Relaxed point defects in TaV3C (Pnma)

Each is one defect in a periodic cell, named by the atoms that it adds and removes. Nearby atoms may have rearranged, and its site needn't be the most stable one. Unless it was free, the lattice is the bulk crystal's, which may come from another functional.

One interstitial Be atom (BeC16Ta16V48), relaxed in r2SCAN with the lattice free:
81
Lattice="7.7571 6.1261 -0.0368 -7.7572 6.126 0.0368 -0.0492 -6.1261 10.3204" pbc="T T T"
Ta 1.644 9.953 0.034
Ta 1.336 3.827 0.195
Ta -6.412 6.878 0.232
Ta 1.345 6.903 0.195
V 4.244 3.827 0.846
V 4.254 6.877 0.831
V -3.442 3.827 0.868
V -3.503 6.904 0.868
Be -0.233 9.953 1.04
C 2.756 2.292 1.332
C 2.756 5.362 1.332
C 2.806 8.42 1.326
C -4.952 5.36 1.363
V -1.23 0.742 2.296
V -1.2 3.827 2.281
V -1.23 6.913 2.296
V 0.735 -0.796 2.398
V 0.746 2.284 2.407
V 0.746 5.371 2.407
V 0.735 8.451 2.398
V 6.234 3.827 2.503
V 4.534 2.249 2.833
V -3.126 2.296 2.791
V -3.126 5.359 2.791
V 4.534 5.406 2.833
V 2.655 0.755 2.9
V -5.093 3.827 2.911
V 2.619 3.827 2.904
V 2.655 6.9 2.9
C -1.129 2.296 3.845
C -1.129 5.358 3.845
C -1.178 -0.74 3.926
C -1.178 8.394 3.926
V 0.298 -2.299 4.331
V 0.33 0.764 4.346
V 0.339 3.827 4.345
V 0.33 6.891 4.346
Ta -2.584 0.788 5.029
Ta -2.573 3.827 4.99
Ta -2.584 6.867 5.029
Ta 5.153 3.827 5.055
Ta 2.536 -0.776 5.341
Ta -5.221 2.305 5.378
Ta 2.538 2.292 5.352
Ta 2.538 5.363 5.352
V -0.363 -0.767 6.014
V -0.364 2.298 6.004
V 7.394 2.295 5.977
V -0.365 5.357 6.004
C 1.105 -2.299 6.5
C 1.109 0.757 6.495
C 1.112 3.827 6.492
C 1.109 6.897 6.495
V -2.687 2.306 7.433
V 5.089 2.291 7.416
V -2.687 5.349 7.433
V -2.668 -0.762 7.452
V -4.641 0.773 7.59
V 3.116 0.756 7.553
V -4.645 3.827 7.592
V 3.126 3.827 7.55
V -0.759 -2.299 7.94
V -0.765 0.761 7.926
V -0.747 3.827 7.94
V -0.765 6.893 7.926
V 1.216 2.285 8.035
V 1.216 5.37 8.035
V 1.204 -0.77 8.067
V -6.553 2.298 8.104
C -2.741 -2.299 9.016
C -2.779 0.768 8.996
C 4.979 0.76 8.959
C -2.796 3.827 8.995
V -4.198 -0.751 9.517
V 3.495 -0.766 9.49
V -4.263 2.294 9.527
V 3.56 2.279 9.48
Ta 6.362 -0.715 10.054
Ta -1.395 2.243 10.09
Ta -1.317 -3.829 10.152
Ta -1.317 -0.769 10.152
